Relaxed structures: I-42m Cu2CdGeTe4(001) on Fm-3m MgO(100)

2 cells of Cu2CdGeTe4(001) on 9 of MgO(100), with [110] along [011]; the film is strained by +2.0% and +2.0% in the plane and −2.8% along its normal. The learned potential PET-MAD placed the film on the substrate, for up to three pairs of terminations. DFT then relaxed up to 6 Å on each side of the interface, with the rest of the substrate held and the rest of the film rigid, and the same atoms of each slab alone.

The interface (8 Cd, 16 Cu, 8 Ge, 81 Mg, 81 O and 32 Te atoms), relaxed in r2SCAN+rVV10:
226
Lattice="8.8772 0 0 0 8.8772 0 0 0 53.76" pbc="T T F"
Mg 2.956 0 6.624
Mg 5.915 0 6.624
Mg 8.875 0 6.624
O 1.477 1.479 6.608
O 4.436 1.479 6.608
O 7.396 1.479 6.608
Mg 2.956 2.959 6.624
Mg 5.915 2.959 6.624
Mg 8.875 2.959 6.624
O 1.477 4.438 6.608
O 4.436 4.438 6.608
O 7.396 4.438 6.608
Mg 2.956 5.918 6.624
Mg 5.915 5.918 6.624
Mg 8.875 5.918 6.624
O 1.477 7.397 6.608
O 4.436 7.397 6.608
O 7.396 7.397 6.608
O 2.956 -0.001 8.731
O 5.915 -0.001 8.731
O 8.874 -0.001 8.731
Mg 1.477 1.479 8.712
Mg 4.436 1.479 8.712
Mg 7.395 1.479 8.712
O 2.956 2.958 8.731
O 5.915 2.958 8.731
O 8.874 2.958 8.731
Mg 1.477 4.439 8.712
Mg 4.436 4.439 8.712
Mg 7.395 4.439 8.712
O 2.956 5.918 8.731
O 5.915 5.918 8.731
O 8.874 5.918 8.731
Mg 1.477 7.397 8.712
Mg 4.436 7.397 8.712
Mg 7.395 7.397 8.712
Mg 2.957 0 10.807
Mg 5.916 0 10.807
Mg 8.875 0 10.807
O 1.478 1.479 10.824
O 4.437 1.479 10.824
O 7.396 1.479 10.824
Mg 2.957 2.959 10.807
Mg 5.916 2.959 10.807
Mg 8.875 2.959 10.807
O 1.478 4.438 10.824
O 4.437 4.438 10.824
O 7.396 4.438 10.824
Mg 2.957 5.918 10.807
Mg 5.916 5.918 10.807
Mg 8.875 5.918 10.807
O 1.478 7.397 10.824
O 4.437 7.397 10.824
O 7.396 7.397 10.824
O 0 0 12.907
O 2.959 0 12.907
O 5.918 0 12.907
Mg 1.48 1.48 12.907
Mg 4.439 1.48 12.907
Mg 7.398 1.48 12.907
O 0 2.959 12.907
O 2.959 2.959 12.907
O 5.918 2.959 12.907
Mg 1.48 4.439 12.907
Mg 4.439 4.439 12.907
Mg 7.398 4.439 12.907
O 0 5.918 12.907
O 2.959 5.918 12.907
O 5.918 5.918 12.907
Mg 1.48 7.398 12.907
Mg 4.439 7.398 12.907
Mg 7.398 7.398 12.907
Mg 0 0 14.999
Mg 2.959 0 14.999
Mg 5.918 0 14.999
O 1.48 1.48 14.999
O 4.439 1.48 14.999
O 7.398 1.48 14.999
Mg 0 2.959 14.999
Mg 2.959 2.959 14.999
Mg 5.918 2.959 14.999
O 1.48 4.439 14.999
O 4.439 4.439 14.999
O 7.398 4.439 14.999
Mg 0 5.918 14.999
Mg 2.959 5.918 14.999
Mg 5.918 5.918 14.999
O 1.48 7.398 14.999
O 4.439 7.398 14.999
O 7.398 7.398 14.999
O 0 0 17.092
O 2.959 0 17.092
O 5.918 0 17.092
Mg 1.48 1.48 17.092
Mg 4.439 1.48 17.092
Mg 7.398 1.48 17.092
O 0 2.959 17.092
O 2.959 2.959 17.092
O 5.918 2.959 17.092
Mg 1.48 4.439 17.092
Mg 4.439 4.439 17.092
Mg 7.398 4.439 17.092
O 0 5.918 17.092
O 2.959 5.918 17.092
O 5.918 5.918 17.092
Mg 1.48 7.398 17.092
Mg 4.439 7.398 17.092
Mg 7.398 7.398 17.092
Mg 0 0.003 19.192
Mg 2.958 0.002 19.193
Mg 5.918 0.001 19.192
O 1.48 1.479 19.193
O 4.436 1.479 19.191
O 7.4 1.48 19.191
Mg 0.001 2.959 19.196
Mg 2.957 2.959 19.196
Mg 5.918 2.959 19.194
O 1.479 4.439 19.193
O 4.436 4.438 19.191
O 7.4 4.439 19.191
Mg 0 5.917 19.193
Mg 2.958 5.915 19.192
Mg 5.918 5.917 19.192
O 1.479 7.398 19.189
O 4.435 7.397 19.189
O 7.4 7.398 19.189
O 5.919 0.003 21.277
Mg 1.481 1.484 21.306
Mg 4.44 1.482 21.298
Mg 7.394 1.487 21.298
O 0 2.959 21.295
O 2.958 2.959 21.295
O 5.918 2.959 21.285
Mg 1.477 4.434 21.306
Mg 4.441 4.431 21.298
Mg 7.395 4.436 21.298
O 0.011 5.929 21.299
O 2.948 5.923 21.296
O 5.916 5.915 21.277
Mg 1.479 7.398 21.277
Mg 4.441 7.397 21.29
Mg 7.394 7.399 21.29
O 0.01 8.872 21.295
O 2.947 8.866 21.3
Mg 2.992 0.026 23.397
Mg 5.913 -0.001 23.378
Mg 8.847 0.035 23.371
O 1.476 1.466 23.411
O 4.448 1.471 23.384
O 7.392 1.48 23.413
Mg 2.958 2.949 23.419
Mg 0 2.969 23.419
Mg 5.918 2.959 23.399
O 4.443 4.438 23.413
O 7.387 4.447 23.382
O 1.482 4.452 23.412
Mg 2.987 5.884 23.372
Mg 5.922 5.919 23.378
Mg 8.842 5.892 23.395
O 4.438 7.384 23.37
O 7.397 7.412 23.369
O 1.478 7.397 23.529
Cu 1.466 7.395 25.56
Te 8.032 7.147 26.533
Te 3.774 7.645 26.54
Te 3.471 2.842 26.642
Cu 5.887 2.964 26.601
Te 8.303 3.074 26.635
Cd 8.081 0.636 28.152
Cd 3.705 5.28 28.156
Ge 3.581 0.735 28.258
Ge 8.209 5.181 28.255
Te 5.731 0.741 29.816
Te 6.059 5.175 29.814
Te 1.505 0.731 29.862
Te 1.404 5.184 29.863
Cu 1.455 2.957 31.135
Cu 5.894 2.959 31.129
Cu 1.455 7.398 31.129
Cu 5.893 7.395 31.135
Te 8.113 2.824 32.423
Te 3.676 3.09 32.421
Te 3.674 7.263 32.423
Te 8.114 7.529 32.421
Cd 3.67 0.738 34.035
Ge 8.113 0.738 34.032
Ge 3.674 5.177 34.032
Cd 8.108 5.177 34.035
Te 1.319 0.738 35.647
Te 6.024 0.74 35.642
Te 1.586 5.179 35.642
Te 5.758 5.176 35.647
Cu 1.455 2.959 36.933
Cu 5.893 2.957 36.938
Cu 1.455 7.395 36.938
Cu 5.894 7.398 36.933
Te 3.674 2.824 38.227
Te 8.114 3.09 38.225
Te 8.113 7.263 38.227
Te 3.676 7.529 38.225
Ge 3.674 0.738 39.836
Cd 8.108 0.738 39.839
Cd 3.67 5.177 39.839
Ge 8.113 5.177 39.836
Te 1.586 0.74 41.445
Te 6.024 5.179 41.445
Te 5.758 0.738 41.45
Te 1.319 5.176 41.45
Cu 1.455 2.957 42.742
Cu 5.894 2.959 42.736
Cu 1.455 7.398 42.736
Cu 5.893 7.395 42.742
Te 8.12 2.842 44.022
Te 3.665 3.075 44.019
Te 3.682 7.281 44.022
Te 8.104 7.514 44.019
Ge 8.114 0.736 45.606
Ge 3.676 5.175 45.606
Cd 3.673 0.74 45.705
Cd 8.112 5.178 45.705
Te 1.272 0.564 47.262
Te 6.077 0.952 47.258
Cu 1.441 2.98 47.281
Te 5.71 5.003 47.262
Te 1.639 5.391 47.258
Cu 5.879 7.418 47.281

The strained slab of I-42m Cu2CdGeTe4(001) alone (8 Cd, 16 Cu, 8 Ge and 32 Te atoms), relaxed in r2SCAN+rVV10:
64
Lattice="8.8772 0 0 0 8.8772 0 0 0 34.56" pbc="T T F"
Te 3.471 2.779 6.929
Cu 5.879 2.961 6.895
Te 8.287 3.141 6.928
Te 7.91 7.217 6.928
Cu 1.441 7.399 6.893
Te 3.849 7.579 6.926
Cd 8.095 0.741 8.512
Cd 3.656 5.18 8.512
Ge 3.658 0.739 8.592
Ge 8.097 5.179 8.592
Te 1.554 0.735 10.192
Te 5.761 0.75 10.194
Te 1.322 5.189 10.194
Te 5.992 5.174 10.192
Cu 1.436 2.961 11.482
Cu 5.875 2.963 11.476
Cu 1.436 7.402 11.476
Cu 5.874 7.399 11.482
Te 8.094 2.828 12.77
Te 3.657 3.094 12.768
Te 3.655 7.267 12.77
Te 8.096 7.533 12.768
Cd 3.651 0.742 14.382
Ge 8.094 0.742 14.379
Ge 3.655 5.181 14.379
Cd 8.089 5.181 14.382
Te 1.3 0.742 15.993
Te 6.005 0.744 15.989
Te 1.567 5.183 15.989
Te 5.739 5.181 15.993
Cu 1.436 2.963 17.28
Cu 5.874 2.961 17.285
Cu 1.436 7.399 17.285
Cu 5.875 7.402 17.28
Te 3.655 2.828 18.573
Te 8.096 3.094 18.571
Te 8.094 7.267 18.573
Te 3.657 7.533 18.571
Ge 3.655 0.742 20.183
Cd 8.089 0.742 20.186
Cd 3.651 5.181 20.186
Ge 8.094 5.181 20.183
Te 1.567 0.744 21.792
Te 5.739 0.742 21.797
Te 1.3 5.18 21.797
Te 6.005 5.183 21.792
Cu 1.436 2.961 23.089
Cu 5.875 2.963 23.083
Cu 1.436 7.402 23.083
Cu 5.874 7.399 23.089
Te 8.101 2.846 24.368
Te 3.647 3.079 24.365
Te 3.663 7.285 24.368
Te 8.085 7.518 24.365
Ge 8.096 0.74 25.953
Ge 3.657 5.179 25.953
Cd 3.655 0.744 26.051
Cd 8.093 5.182 26.051
Te 1.253 0.568 27.609
Te 6.058 0.956 27.605
Cu 1.422 2.984 27.628
Te 5.691 5.007 27.609
Te 1.62 5.395 27.605
Cu 5.86 7.422 27.628
